Relaxed point defects in NiCo3As4Te4 (R3)

Each is one defect in a periodic cell, named by the atoms that it adds and removes. Nearby atoms may have rearranged, and its site needn't be the most stable one. Unless it was free, the lattice is the bulk crystal's, which may come from another functional.

One interstitial H atom (As4Co3HNiTe4, net moment 2 μB), relaxed in r2SCAN with the lattice free:
13
Lattice="0.0459 4.9286 -3.5127 -4.3323 12.3071 -3.4768 13.0115 -22.1555 10.4022" pbc="T T T"
H -3.356 12.417 -4.558
Te 1.081 6.775 -2.272
Te 1.042 3.044 -2.237
As -1.862 7.382 -1.569
Co 4.245 -0.039 -0.054
As 4.316 -2.459 0.33
Te 4.288 -2.442 2.993
Ni 8.46 -4.943 3.317
Co 6.443 -8.527 3.433
As 7.476 -7.979 5.535
As 7.474 -11.772 5.582
Co 10.918 -13.574 6.865
Te 10.699 -17.276 8.202
